Relaxed surfaces of Pb4Sn2SbTaO13 (P21)

Miller indices refer to the conventional cell with roughly a = 7.5 Å, b = 10.6 Å, c = 7.5 Å, beta = 89.9°. A slab's termination, or an adsorbate's site, needn't be the most stable one. Unless it was free, the lattice is the bulk crystal's, which may come from another functional.

A (001) slab (52 O, 16 Pb, 4 Sb, 8 Sn and 4 Ta atoms), relaxed in r2SCAN:
84
Lattice="7.5244 0 0 0 10.6304 0 0 0 30.8506" pbc="T T F"
O 0.539 4.987 7.265
Pb 6.05 3.924 7.708
O 3.473 5.158 7.676
Sb 1.965 4.043 8.11
O 3.189 2.504 8.328
O 0.445 2.655 8.358
O 5.602 1.747 9.478
Pb 3.824 6.568 9.502
O 5.779 5.286 9.72
O 1.94 0.567 9.799
Pb 7.417 6.943 9.808
O 5.633 8.271 9.761
Sn 0.073 1.422 9.886
Ta 3.704 1.471 9.895
O 1.896 4.763 9.885
O 4.177 10.596 11.05
O 3.35 2.679 11.226
O 7.198 10.603 11.22
O 0.345 2.711 11.376
Sn 5.651 9.252 11.538
Pb 1.91 9.371 11.523
Pb 5.795 4.209 11.727
Sn 1.838 4.059 11.767
O 7.203 7.977 11.995
O 0.299 5.347 12.069
O 3.334 5.375 12.158
O 4.155 8.025 12.217
O 1.84 0.014 13.525
Pb 7.419 1.255 13.502
Ta 3.755 6.701 13.494
O 5.671 10.044 13.512
O 1.922 3.255 13.637
O 5.598 5.96 13.566
Sn 7.519 6.704 13.555
Pb 3.707 1.368 13.722
O 1.918 7.407 13.664
O 4.26 7.956 15.029
O 7.126 8.068 15.022
O 0.391 5.312 15.081
O 3.315 5.37 15.087
Pb 1.758 9.281 15.387
Sb 5.647 9.344 15.374
Sb 1.889 4.028 15.477
Pb 5.778 3.965 15.464
O 4.221 0.054 15.764
O 3.276 2.641 15.821
O 0.41 2.753 15.829
O 7.145 10.627 15.77
Pb 3.829 6.683 17.129
O 5.618 2.092 17.187
O 5.614 8.57 17.214
O 1.938 0.645 17.285
Sn 0.017 1.389 17.296
O 1.864 4.729 17.338
O 5.695 5.329 17.325
Pb 0.116 6.57 17.349
Ta 3.781 1.386 17.356
O 3.38 2.71 18.633
O 4.202 0.06 18.692
O 7.237 0.032 18.781
O 0.333 2.661 18.855
Sn 5.698 9.375 19.083
Pb 1.741 9.524 19.123
Sn 1.885 3.936 19.313
Pb 5.626 4.056 19.328
O 7.191 8.026 19.474
O 0.338 5.287 19.63
O 4.186 7.994 19.625
O 3.358 5.28 19.801
Pb 0.119 1.628 21.043
Sn 7.463 6.738 20.964
Ta 3.831 6.786 20.955
O 5.64 10.078 20.965
O 1.902 2.956 21.09
O 5.596 5.882 21.052
O 1.756 10.601 21.13
Pb 3.712 1.253 21.349
O 1.933 7.062 21.372
O 4.347 7.819 22.522
O 7.091 7.97 22.493
Sb 5.571 9.359 22.74
Pb 1.486 9.239 23.143
O 4.062 10.473 23.175
O 6.996 10.302 23.586

A (100) slab (52 O, 16 Pb, 4 Sb, 8 Sn and 4 Ta atoms), relaxed in r2SCAN:
84
Lattice="7.4931 0 0 0 10.6304 0 0 0 30.7126" pbc="T T F"
O 4.138 10.429 7.486
Pb 1.82 9.085 7.632
O 7.31 10.454 7.64
Sn 5.691 9.293 8.027
O 7.128 7.82 8.12
O 4.228 7.808 8.228
Pb 3.854 1.162 9.255
Pb 0.088 1.217 9.432
O 1.943 7.256 9.438
O 1.964 10.537 9.643
O 1.876 3.083 9.702
O 5.574 5.871 9.771
Sn 7.441 6.74 9.757
Sb 3.839 6.788 9.81
O 5.566 10.156 9.859
O 0.411 5.252 10.997
O 3.288 5.321 10.96
O 7.036 8.108 11.142
O 4.179 8.089 11.181
Ta 1.877 3.869 11.35
Pb 5.703 3.927 11.472
Ta 5.702 9.389 11.719
Pb 1.977 9.517 11.671
O 7.12 0.042 12.031
O 4.176 0.066 12.08
O 0.423 2.796 12.055
O 3.315 2.75 12.09
O 1.937 0.646 13.4
O 1.913 4.867 13.375
O 5.678 5.223 13.432
Sn 0.031 1.408 13.503
Sb 3.754 1.412 13.484
O 5.588 2.155 13.484
Pb 0.105 6.519 13.535
O 5.617 8.726 13.498
Pb 3.758 6.54 13.599
O 3.337 2.67 14.941
O 4.142 0.138 14.998
O 0.355 2.746 14.978
O 7.193 0.086 15.064
Pb 5.739 3.916 15.336
Sn 1.877 4.066 15.266
Pb 1.777 9.231 15.376
Sn 5.639 9.382 15.446
O 0.323 5.401 15.649
O 3.374 5.454 15.715
O 7.16 8.061 15.735
O 4.179 7.985 15.772
Pb 3.758 1.224 17.114
Pb 7.411 1.204 17.177
O 1.899 3.411 17.215
Sb 3.762 6.727 17.228
Sn 7.485 6.723 17.21
O 1.928 7.47 17.229
O 5.579 5.961 17.313
O 5.603 10.183 17.337
O 1.838 10.538 17.28
O 3.34 5.382 18.633
O 4.201 8.066 18.623
O 0.396 5.357 18.681
O 7.093 8.111 18.658
Ta 1.814 4.074 18.993
Pb 5.539 4.202 19.042
Pb 1.813 9.242 19.24
Ta 5.639 9.184 19.362
O 3.337 2.774 19.531
O 0.48 2.793 19.57
O 7.105 10.567 19.716
O 4.228 0.006 19.752
O 1.942 0.556 20.942
Sb 3.677 1.473 20.902
O 1.95 4.84 20.854
Sn 0.075 1.425 20.956
O 5.64 8.398 21.011
O 5.552 5.222 21.07
O 5.573 1.94 21.275
Pb 7.428 6.533 21.281
Pb 3.662 6.477 21.458
O 3.288 2.493 22.485
O 0.388 2.505 22.593
Sn 1.825 3.977 22.685
Pb 5.695 3.77 23.081
O 0.206 5.139 23.073
O 3.378 5.114 23.227

A (110) slab (52 O, 16 Pb, 4 Sb, 8 Sn and 4 Ta atoms), relaxed in r2SCAN with the first 34 atoms held:
84
Lattice="7.4931 0 0 -0.0114 13.0239 0 0 0 27.2436" pbc="T T F"
O 7.085 0.341 11.378
O 5.564 2.732 11.389
O 0.35 6.699 11.422
O 3.327 6.692 11.359
O 1.84 3.304 11.667
O 5.63 9.744 11.769
Pb 1.763 1.106 12.417
Pb 3.712 4.429 12.428
Pb 7.462 4.455 12.369
Ta 5.627 1.103 12.468
Sn 1.854 7.592 12.478
Pb 5.657 7.575 12.558
Pb 0.008 10.788 12.621
Pb 3.759 10.836 12.577
O 0.321 8.503 13.513
O 5.576 12.403 13.524
O 7.092 1.856 13.572
O 1.895 5.844 13.592
O 3.349 8.503 13.586
O 4.224 1.895 13.652
O 1.921 1.557 15.109
O 5.561 8.062 15.119
O 4.143 10.58 15.067
O 7.12 10.641 15.052
O 0.397 4.139 15.212
O 3.258 4.053 15.165
Sb 3.74 8.694 15.543
Sn 7.482 8.69 15.543
Sn 5.616 11.934 15.543
Pb 1.813 12.005 15.501
Sn 0 2.167 15.56
Sb 3.742 2.167 15.564
Ta 1.855 5.42 15.569
Pb 5.719 5.373 15.588
O 1.965 10.477 7.563
O 7.103 1.914 8.846
O 5.508 12.408 8.831
O 4.104 1.877 8.862
O 1.892 5.855 8.88
O 3.242 8.328 8.879
O 0.334 8.438 8.903
Pb 1.793 3.232 9.138
Ta 1.831 9.783 9.165
Pb 5.689 9.77 9.302
O 1.891 0.588 9.423
Sn 5.602 3.142 9.439
O 5.527 7.052 9.426
Sn 7.38 13.015 9.433
Sb 3.775 0 9.459
O 4.124 4.596 9.473
O 7.086 4.556 9.523
Sb 3.636 6.547 9.471
Sn 0.041 6.561 9.464
O 0.283 11.075 9.682
O 3.286 11.175 9.819
O 4.173 0.351 11.299
O 1.903 9.248 11.271
O 0.377 6.69 15.793
O 3.265 6.783 15.815
O 4.117 0.249 15.959
O 7.177 0.187 16.011
O 5.573 2.818 15.963
O 1.915 9.293 16.002
O 4.259 8.9 17.403
O 3.281 2.383 17.461
O 1.904 5.167 17.462
O 7.092 8.901 17.483
O 5.579 11.511 17.534
O 0.393 2.42 17.564
O 1.818 11.73 17.741
O 5.664 5.359 17.828
Sn 1.881 3.455 18.524
Pb 1.656 9.544 18.553
Pb 7.334 12.613 18.596
Pb 5.827 3.139 18.731
Pb 3.817 12.54 18.656
Pb 3.758 6.279 18.847
Ta 5.587 9.54 18.778
Pb 7.439 6.399 18.869
O 7.14 10.521 19.493
O 0.261 4.188 19.561
O 3.425 4.158 19.582
O 4.165 10.524 19.58
O 5.636 7.905 19.67

A (011) slab (52 O, 16 Pb, 4 Sb, 8 Sn and 4 Ta atoms), relaxed in r2SCAN with the first 33 atoms held:
84
Lattice="7.5244 0 0 0.0114 13.0059 0 0 0 27.1745" pbc="T T F"
Ta 3.741 0.01 11.681
Sn 7.518 0.018 11.67
Sn 1.871 3.256 11.667
Pb 5.798 3.25 11.701
Sn 0.007 6.513 11.657
Ta 3.784 6.499 11.661
Pb 1.796 9.714 11.669
Sb 5.662 9.757 11.669
O 4.246 8.409 12.029
O 1.931 12.405 12.039
O 0.342 1.979 12.127
O 5.605 5.956 12.117
O 7.139 8.49 12.066
O 3.294 1.874 12.152
O 3.276 6.22 13.575
O 5.641 10.165 13.614
O 4.22 12.837 13.6
O 1.894 3.72 13.697
O 0.387 6.242 13.676
O 7.214 12.811 13.696
Pb 3.703 2.124 14.632
Pb 7.449 2.117 14.705
Sb 1.874 5.415 14.734
Pb 1.738 11.886 14.727
Sn 5.665 11.92 14.734
Pb 5.74 5.4 14.774
Pb 0.087 8.676 14.785
Pb 3.833 8.747 14.803
O 1.821 1.057 15.482
O 5.715 7.589 15.522
O 0.397 4.615 15.794
O 1.896 7.086 15.784
O 7.194 11.058 15.781
O 0.254 2.021 7.634
O 7.159 8.51 7.647
O 1.809 12.458 7.591
O 3.35 1.993 7.658
O 5.66 5.687 7.697
Pb 7.458 4.31 8.426
Pb 5.91 1.057 8.52
Sb 1.808 1.179 8.523
Pb 3.691 4.097 8.51
Pb 7.184 10.637 8.529
Pb 3.359 11.27 8.484
Pb 1.636 7.673 8.575
Sn 5.796 7.397 8.676
O 5.688 3.178 9.449
O 1.684 9.825 9.442
O 0.355 0.359 9.713
O 1.919 2.782 9.721
O 7.397 6.751 9.684
O 5.686 9.267 9.745
O 3.216 0.153 9.789
O 4.197 6.881 9.8
O 5.583 0.602 11.28
O 0.296 4.529 11.266
O 3.31 4.657 11.254
O 1.926 7.222 11.323
O 7.128 11.029 11.287
O 4.243 11.097 11.366
O 5.684 0.583 15.908
O 3.259 4.635 15.913
O 4.19 11.063 15.985
O 5.642 4.99 17.413
O 4.178 2.326 17.468
Sn 0.038 4.389 17.74
Sn 1.864 7.483 17.746
O 0.362 8.892 17.662
O 3.262 9 17.716
Sb 5.596 1.018 17.759
O 7.021 2.382 17.818
Ta 3.821 10.861 17.781
Sn 7.452 10.883 17.774
O 1.91 11.367 17.929
Pb 1.859 1.262 17.981
Pb 5.73 7.414 18.015
Ta 3.761 4.364 18.073
O 1.843 3.679 18.259
O 4.215 12.745 18.333
O 7.063 12.818 18.336
O 3.281 6.249 18.378
O 0.341 6.291 18.377
O 5.576 10.337 18.378
O 4.383 3.967 19.657
